Relaxed structures from a DFT study of Ga on Si's site at the 90° Shockley partial in Si (Fd-3m)

They can include metastable forms and reference structures, such as a clean host or a free molecule. Learned potentials proposed many of the starting structures, and made any amorphous part.

The defect in the dipole's cell (GaSi575), relaxed in r2SCAN:
576
Lattice="18.8433 -18.9121 -0.0004 21.0148 18.9121 -0.0003 0 0 15.3992" pbc="T T T"
Si 23.081 -12.991 0.046
Si 18.666 -12.204 0.042
Si 25.255 -12.157 0.036
Si 11.938 -9.842 0.034
Si 14.17 -9.039 0.001
Si 9.706 -5.788 0.049
Si 30.714 5.817 0.049
Si 26.259 9.056 0.001
Si 21.789 9.85 -0.002
Si 28.497 9.86 0.034
Si 15.169 12.171 0.037
Si 21.756 12.212 0.043
Si 17.344 13.001 0.047
Si 21.007 -16.151 0.107
Si 16.548 -15.353 0.096
Si 16.449 -12.99 0.05
Si 7.475 -6.655 0.054
Si 9.696 -3.372 0.07
Si 31.778 -2.87 0.13
Si 5.068 -2.748 0.113
Si 35.348 2.76 0.112
Si 8.648 2.897 0.129
Ga 30.72 3.371 0.074
Si 4.342 3.568 0.105
Si 32.934 6.679 0.053
Si 23.972 12.998 0.052
Si 17.241 15.353 0.106
Si 23.871 15.359 0.098
Si 19.419 16.163 0.108
Si 37.94 -0.391 0.2
Si 2.481 0.403 0.2
Si 4.738 -0.392 0.265
Si 35.683 0.403 0.267
Si 31.347 -0.587 0.536
Si 9.089 0.619 0.534
Si 29.067 -0.604 1.412
Si 11.36 0.628 1.422
Si 15.744 -0.395 1.686
Si 22.415 -0.384 1.748
Si 18.006 0.395 1.747
Si 24.675 0.407 1.685
Si 26.371 -5.919 1.839
Si 26.436 -3.581 1.798
Si 13.149 -3.473 1.823
Si 19.9 -3.539 1.823
Si 28.65 -2.887 1.78
Si 15.448 -2.741 1.815
Si 22.135 -2.734 1.811
Si 18.286 2.745 1.81
Si 24.966 2.755 1.823
Si 11.776 2.91 1.781
Si 20.521 3.55 1.821
Si 27.262 3.474 1.807
Si 13.991 3.596 1.798
Si 14.054 5.935 1.839
Si 15.291 -9.839 1.929
Si 21.945 -9.843 1.916
Si 28.52 -9.796 1.862
Si 17.522 -9.055 1.917
Si 24.142 -9.036 1.905
Si 30.739 -6.785 1.857
Si 17.558 -6.691 1.874
Si 24.165 -6.691 1.862
Si 13.084 -5.853 1.879
Si 19.79 -5.9 1.864
Si 20.634 5.91 1.864
Si 27.347 5.858 1.875
Si 16.26 6.704 1.862
Si 22.867 6.699 1.873
Si 9.686 6.8 1.857
Si 16.283 9.048 1.906
Si 22.902 9.064 1.918
Si 11.905 9.811 1.862
Si 25.133 9.847 1.93
Si 18.48 9.853 1.917
Si 17.693 -16.14 2.029
Si 19.892 -15.35 2.023
Si 13.082 -13.021 1.977
Si 19.783 -12.993 1.973
Si 15.309 -12.212 1.969
Si 21.982 -12.198 1.964
Si 10.813 -9.024 1.959
Si 10.827 -6.62 1.962
Si 32.918 -5.977 1.967
Si 6.32 -5.885 1.985
Si 32.856 -3.645 2.04
Si 6.245 -3.513 2.025
Si 34.99 -2.761 2.042
Si 8.467 -2.649 2.031
Si 31.974 2.643 2.042
Si 5.439 2.768 2.04
Si 34.18 3.514 2.037
Si 7.568 3.661 2.041
Si 7.507 5.993 1.967
Si 29.601 6.648 1.951
Si 29.604 9.043 1.969
Si 18.443 12.209 1.966
Si 25.108 12.218 1.971
Si 20.642 13.003 1.975
Si 20.533 15.36 2.025
Si 22.733 16.152 2.031
Si 1.409 -0.399 2.118
Si 39.015 0.41 2.118
Si 34.622 -0.418 2.218
Si 5.805 0.421 2.213
Si 8.085 -0.312 2.394
Si 32.351 0.322 2.412
Si 12.374 -0.305 3.417
Si 28.055 0.322 3.411
Si 25.759 -0.39 3.584
Si 14.668 0.406 3.587
Si 29.649 -3.744 3.731
Si 16.551 -3.539 3.747
Si 23.205 -3.526 3.739
Si 18.812 -2.751 3.743
Si 25.427 -2.734 3.714
Si 12.025 -2.646 3.74
Si 19.082 -0.399 3.679
Si 21.337 0.409 3.679
Si 14.997 2.749 3.715
Si 28.406 2.665 3.727
Si 21.604 2.761 3.746
Si 17.219 3.539 3.739
Si 23.862 3.548 3.749
Si 10.774 3.758 3.731
Si 18.637 -9.84 3.847
Si 25.225 -9.823 3.835
Si 14.166 -9.049 3.85
Si 20.852 -9.047 3.836
Si 27.422 -9.047 3.788
Si 14.197 -6.668 3.808
Si 20.885 -6.687 3.793
Si 27.425 -6.727 3.768
Si 29.645 -6.049 3.77
Si 16.45 -5.902 3.793
Si 23.099 -5.883 3.782
Si 17.326 5.896 3.782
Si 23.974 5.912 3.794
Si 10.779 6.063 3.771
Si 12.999 6.741 3.768
Si 19.54 6.699 3.793
Si 26.231 6.674 3.802
Si 13.002 9.061 3.789
Si 19.573 9.059 3.838
Si 15.2 9.836 3.835
Si 21.789 9.85 3.848
Si 16.453 -12.987 3.899
Si 23.081 -12.991 3.895
Si 18.669 -12.201 3.891
Si 25.255 -12.157 3.886
Si 11.928 -9.851 3.882
Si 7.473 -6.649 3.908
Si 9.706 -5.786 3.899
Si 9.696 -3.371 3.92
Si 30.747 3.374 3.917
Si 30.716 5.793 3.888
Si 32.947 6.662 3.899
Si 26.258 9.057 3.851
Si 28.493 9.869 3.888
Si 15.169 12.171 3.886
Si 21.756 12.212 3.893
Si 17.344 13.001 3.898
Si 23.972 12.998 3.902
Si 23.87 15.359 3.948
Si 21.007 -16.151 3.956
Si 16.565 -15.347 3.952
Si 31.778 -2.891 3.983
Si 5.068 -2.748 3.963
Si 2.481 0.403 4.05
Si 35.371 2.764 3.962
Si 8.648 2.897 3.978
Si 4.342 3.567 3.954
Si 17.242 15.354 3.957
Si 19.42 16.162 3.959
Si 4.738 -0.392 4.115
Si 37.946 -0.392 4.051
Si 35.691 0.405 4.116
Si 31.339 -0.615 4.389
Si 9.089 0.619 4.384
Si 29.065 -0.614 5.268
Si 11.359 0.628 5.272
Si 15.743 -0.396 5.536
Si 24.681 0.408 5.534
Si 26.433 -3.582 5.648
Si 28.648 -2.895 5.63
Si 22.418 -0.383 5.596
Si 18.005 0.395 5.598
Si 11.775 2.91 5.631
Si 13.989 3.596 5.647
Si 28.52 -9.796 5.712
Si 30.739 -6.785 5.707
Si 17.558 -6.691 5.723
Si 24.165 -6.691 5.712
Si 13.084 -5.855 5.728
Si 19.791 -5.899 5.713
Si 26.37 -5.921 5.688
Si 13.148 -3.474 5.672
Si 19.902 -3.539 5.672
Si 15.448 -2.742 5.665
Si 22.137 -2.733 5.66
Si 18.283 2.745 5.662
Si 24.977 2.754 5.663
Si 20.518 3.55 5.674
Si 27.281 3.482 5.663
Si 14.053 5.935 5.689
Si 20.633 5.91 5.714
Si 27.341 5.864 5.726
Si 16.259 6.704 5.711
Si 22.866 6.7 5.723
Si 9.686 6.8 5.707
Si 11.905 9.811 5.712
Si 13.087 -13.017 5.831
Si 19.784 -12.992 5.823
Si 15.315 -12.211 5.819
Si 21.983 -12.198 5.814
Si 15.291 -9.839 5.779
Si 21.946 -9.842 5.766
Si 17.523 -9.055 5.767
Si 10.814 -9.026 5.809
Si 24.142 -9.036 5.755
Si 10.826 -6.622 5.811
Si 32.92 -5.982 5.818
Si 6.318 -5.882 5.837
Si 7.507 5.993 5.817
Si 29.601 6.627 5.804
Si 16.282 9.048 5.755
Si 29.609 9.033 5.809
Si 22.901 9.064 5.769
Si 25.133 9.846 5.78
Si 18.479 9.854 5.767
Si 18.442 12.209 5.816
Si 25.108 12.218 5.821
Si 20.641 13.003 5.825
Si 17.701 -16.14 5.882
Si 19.898 -15.349 5.875
Si 32.858 -3.651 5.894
Si 6.244 -3.511 5.876
Si 34.986 -2.755 5.891
Si 8.466 -2.648 5.881
Si 31.953 2.663 5.883
Si 5.44 2.769 5.889
Si 34.18 3.521 5.87
Si 7.569 3.661 5.891
Si 20.533 15.36 5.875
Si 22.733 16.152 5.881
Si 1.411 -0.399 5.969
Si 39.018 0.41 5.969
Si 34.619 -0.407 6.064
Si 5.806 0.422 6.063
Si 8.085 -0.311 6.244
Si 32.337 0.325 6.247
Si 12.373 -0.306 7.266
Si 28.054 0.317 7.266
Si 25.758 -0.391 7.435
Si 14.666 0.405 7.436
Si 19.084 -0.398 7.528
Si 21.34 0.409 7.527
Si 27.423 -9.046 7.638
Si 20.885 -6.687 7.643
Si 27.426 -6.726 7.618
Si 29.646 -6.048 7.62
Si 16.451 -5.902 7.643
Si 23.099 -5.884 7.632
Si 29.65 -3.743 7.582
Si 16.552 -3.539 7.596
Si 23.205 -3.526 7.589
Si 18.813 -2.75 7.593
Si 25.427 -2.735 7.565
Si 12.024 -2.647 7.589
Si 14.995 2.749 7.565
Si 28.4 2.661 7.587
Si 21.611 2.761 7.592
Si 17.215 3.539 7.588
Si 23.874 3.548 7.594
Si 10.773 3.758 7.582
Si 17.325 5.897 7.632
Si 23.975 5.912 7.643
Si 10.779 6.063 7.621
Si 12.999 6.741 7.618
Si 19.54 6.699 7.643
Si 13.002 9.061 7.639
Si 23.082 -12.99 7.745
Si 18.669 -12.202 7.741
Si 25.256 -12.156 7.736
Si 11.928 -9.85 7.734
Si 18.636 -9.84 7.697
Si 25.226 -9.822 7.685
Si 14.167 -9.049 7.7
Si 20.852 -9.047 7.686
Si 14.197 -6.668 7.658
Si 9.706 -5.788 7.748
Si 30.716 5.798 7.747
Si 26.23 6.675 7.657
Si 19.573 9.058 7.687
Si 26.258 9.057 7.701
Si 15.2 9.834 7.686
Si 21.788 9.851 7.698
Si 28.497 9.857 7.734
Si 15.17 12.168 7.738
Si 21.755 12.212 7.743
Si 17.343 13.004 7.747
Si 21.013 -16.15 7.806
Si 16.556 -15.349 7.796
Si 16.453 -12.988 7.75
Si 7.475 -6.655 7.754
Si 9.695 -3.372 7.769
Si 31.778 -2.883 7.83
Si 5.067 -2.745 7.812
Si 35.357 2.761 7.811
Si 8.647 2.897 7.829
Si 30.732 3.382 7.768
Si 4.346 3.569 7.804
Si 32.948 6.663 7.753
Si 23.971 12.998 7.752
Si 17.239 15.358 7.806
Si 23.871 15.359 7.798
Si 19.419 16.163 7.808
Si 37.944 -0.391 7.9
Si 2.483 0.404 7.9
Si 4.738 -0.391 7.965
Si 35.686 0.405 7.967
Si 31.339 -0.605 8.238
Si 9.089 0.619 8.234
Si 29.065 -0.613 9.124
Si 11.359 0.628 9.122
Si 15.743 -0.396 9.385
Si 22.417 -0.383 9.446
Si 18.004 0.395 9.446
Si 24.68 0.408 9.386
Si 26.371 -5.92 9.538
Si 26.434 -3.581 9.499
Si 13.148 -3.474 9.522
Si 19.901 -3.539 9.522
Si 28.649 -2.895 9.482
Si 15.448 -2.742 9.515
Si 22.137 -2.733 9.51
Si 18.283 2.745 9.508
Si 24.976 2.754 9.515
Si 11.775 2.91 9.481
Si 20.518 3.55 9.518
Si 27.28 3.482 9.525
Si 13.989 3.596 9.498
Si 14.053 5.935 9.539
Si 15.292 -9.838 9.63
Si 21.946 -9.842 9.616
Si 28.52 -9.796 9.561
Si 17.523 -9.055 9.617
Si 24.143 -9.035 9.604
Si 30.738 -6.785 9.557
Si 17.558 -6.691 9.573
Si 24.165 -6.69 9.562
Si 13.084 -5.855 9.578
Si 19.791 -5.899 9.563
Si 20.633 5.91 9.563
Si 27.341 5.863 9.58
Si 16.259 6.703 9.562
Si 22.866 6.7 9.573
Si 9.686 6.8 9.557
Si 16.282 9.048 9.606
Si 22.901 9.065 9.617
Si 11.905 9.811 9.562
Si 25.133 9.847 9.63
Si 18.479 9.854 9.617
Si 17.702 -16.14 9.725
Si 19.899 -15.348 9.72
Si 13.087 -13.017 9.686
Si 19.784 -12.992 9.673
Si 15.315 -12.21 9.67
Si 21.983 -12.197 9.663
Si 10.814 -9.026 9.661
Si 10.826 -6.621 9.661
Si 32.919 -5.979 9.667
Si 6.319 -5.882 9.682
Si 32.855 -3.647 9.743
Si 6.244 -3.511 9.723
Si 34.985 -2.754 9.742
Si 8.466 -2.648 9.731
Si 31.954 2.663 9.724
Si 5.44 2.769 9.741
Si 34.18 3.522 9.724
Si 7.569 3.661 9.742
Si 7.507 5.993 9.667
Si 29.6 6.628 9.666
Si 29.609 9.034 9.661
Si 18.442 12.209 9.665
Si 25.108 12.219 9.67
Si 20.641 13.003 9.674
Si 20.533 15.36 9.724
Si 22.733 16.152 9.73
Si 1.41 -0.399 9.817
Si 39.018 0.411 9.818
Si 34.618 -0.406 9.917
Si 5.806 0.422 9.914
Si 8.085 -0.311 10.094
Si 32.336 0.327 10.1
Si 12.373 -0.305 11.116
Si 28.053 0.32 11.12
Si 25.757 -0.391 11.287
Si 14.667 0.406 11.286
Si 29.649 -3.745 11.434
Si 16.551 -3.539 11.446
Si 23.205 -3.526 11.439
Si 18.811 -2.751 11.442
Si 25.427 -2.735 11.416
Si 12.025 -2.646 11.439
Si 19.082 -0.399 11.377
Si 21.336 0.409 11.376
Si 14.997 2.749 11.414
Si 28.404 2.662 11.447
Si 21.603 2.761 11.438
Si 17.219 3.539 11.438
Si 23.861 3.548 11.44
Si 10.773 3.759 11.432
Si 18.637 -9.839 11.547
Si 25.225 -9.823 11.535
Si 20.852 -9.047 11.535
Si 27.422 -9.047 11.488
Si 14.197 -6.668 11.508
Si 20.885 -6.687 11.493
Si 27.425 -6.727 11.468
Si 29.645 -6.049 11.47
Si 16.45 -5.902 11.493
Si 23.099 -5.884 11.482
Si 17.326 5.896 11.482
Si 23.974 5.912 11.493
Si 10.779 6.064 11.471
Si 12.999 6.741 11.469
Si 19.54 6.698 11.493
Si 26.231 6.675 11.512
Si 13.002 9.062 11.49
Si 19.574 9.058 11.537
Si 15.2 9.837 11.535
Si 21.789 9.85 11.548
Si 16.567 -15.348 11.639
Si 16.453 -12.987 11.601
Si 23.081 -12.991 11.595
Si 18.669 -12.201 11.591
Si 25.255 -12.157 11.586
Si 11.927 -9.851 11.586
Si 14.166 -9.049 11.551
Si 7.474 -6.649 11.601
Si 9.706 -5.786 11.598
Si 9.696 -3.371 11.619
Si 30.744 3.374 11.618
Si 30.716 5.794 11.607
Si 32.946 6.662 11.607
Si 26.258 9.057 11.55
Si 28.494 9.868 11.581
Si 15.169 12.171 11.588
Si 21.756 12.212 11.593
Si 17.344 13.002 11.596
Si 23.972 12.998 11.601
Si 23.871 15.359 11.648
Si 21.007 -16.151 11.656
Si 31.774 -2.883 11.679
Si 5.068 -2.748 11.662
Si 37.945 -0.391 11.748
Si 2.481 0.403 11.75
Si 35.373 2.765 11.658
Si 8.648 2.897 11.679
Si 4.342 3.568 11.654
Si 17.241 15.355 11.655
Si 19.42 16.163 11.657
Si 4.738 -0.392 11.815
Si 35.69 0.407 11.817
Si 31.336 -0.606 12.092
Si 9.089 0.619 12.084
Si 29.06 -0.611 12.981
Si 11.36 0.628 12.972
Si 15.744 -0.395 13.235
Si 24.674 0.407 13.235
Si 26.433 -3.583 13.35
Si 28.647 -2.894 13.331
Si 22.414 -0.383 13.295
Si 18.006 0.395 13.296
Si 11.776 2.91 13.331
Si 13.991 3.596 13.347
Si 28.52 -9.795 13.411
Si 30.739 -6.784 13.408
Si 17.558 -6.691 13.423
Si 24.164 -6.692 13.412
Si 13.084 -5.853 13.428
Si 19.79 -5.9 13.413
Si 26.37 -5.921 13.388
Si 13.149 -3.473 13.371
Si 19.9 -3.539 13.371
Si 15.448 -2.741 13.365
Si 22.135 -2.734 13.359
Si 18.286 2.745 13.36
Si 24.965 2.756 13.355
Si 20.521 3.549 13.37
Si 27.259 3.475 13.377
Si 14.054 5.935 13.389
Si 20.634 5.91 13.413
Si 27.347 5.86 13.429
Si 16.26 6.704 13.411
Si 22.867 6.699 13.423
Si 9.686 6.8 13.407
Si 11.905 9.812 13.412
Si 13.083 -13.02 13.54
Si 19.783 -12.993 13.523
Si 15.31 -12.211 13.52
Si 21.982 -12.199 13.514
Si 15.292 -9.839 13.48
Si 21.945 -9.843 13.466
Si 17.523 -9.055 13.466
Si 10.813 -9.024 13.511
Si 24.142 -9.036 13.454
Si 10.827 -6.62 13.511
Si 32.918 -5.975 13.517
Si 6.32 -5.885 13.534
Si 7.507 5.993 13.517
Si 29.602 6.646 13.52
Si 16.283 9.048 13.455
Si 29.605 9.042 13.501
Si 22.902 9.064 13.468
Si 25.133 9.847 13.48
Si 18.48 9.853 13.466
Si 18.443 12.209 13.515
Si 25.109 12.218 13.52
Si 20.641 13.003 13.524
Si 17.693 -16.141 13.579
Si 19.892 -15.35 13.573
Si 32.855 -3.643 13.593
Si 6.245 -3.513 13.574
Si 34.99 -2.759 13.589
Si 8.467 -2.649 13.581
Si 31.976 2.657 13.563
Si 5.439 2.769 13.59
Si 34.181 3.515 13.557
Si 7.568 3.661 13.591
Si 20.533 15.36 13.574
Si 22.733 16.152 13.58
Si 1.408 -0.399 13.668
Si 39.015 0.41 13.668
Si 34.621 -0.415 13.761
Si 5.805 0.421 13.763
Si 8.085 -0.312 13.943
Si 32.353 0.334 13.936
Si 12.374 -0.305 14.966
Si 28.019 0.319 14.968
Si 25.743 -0.407 15.136
Si 14.668 0.405 15.136
Si 19.084 -0.397 15.228
Si 21.339 0.41 15.227
Si 27.423 -9.045 15.338
Si 20.881 -6.691 15.343
Si 27.427 -6.725 15.318
Si 29.646 -6.045 15.32
Si 16.453 -5.898 15.343
Si 23.095 -5.889 15.331
Si 29.653 -3.739 15.283
Si 16.554 -3.536 15.296
Si 23.197 -3.533 15.289
Si 18.814 -2.749 15.292
Si 25.415 -2.744 15.265
Si 12.024 -2.647 15.289
Si 28.374 2.644 15.28
Si 14.998 2.749 15.264
Si 21.61 2.762 15.292
Si 17.219 3.539 15.288
Si 23.871 3.547 15.295
Si 10.774 3.758 15.281
Si 17.326 5.896 15.332
Si 23.976 5.911 15.343
Si 10.779 6.063 15.32
Si 12.999 6.741 15.318
Si 19.541 6.698 15.343
Si 13.002 9.061 15.339
Si 18.635 -9.842 15.397
Si 25.226 -9.822 15.384
Si 20.849 -9.05 15.386
Si 14.201 -6.661 15.357
Si 26.231 6.675 15.357
Si 19.574 9.058 15.387
Si 15.2 9.836 15.385
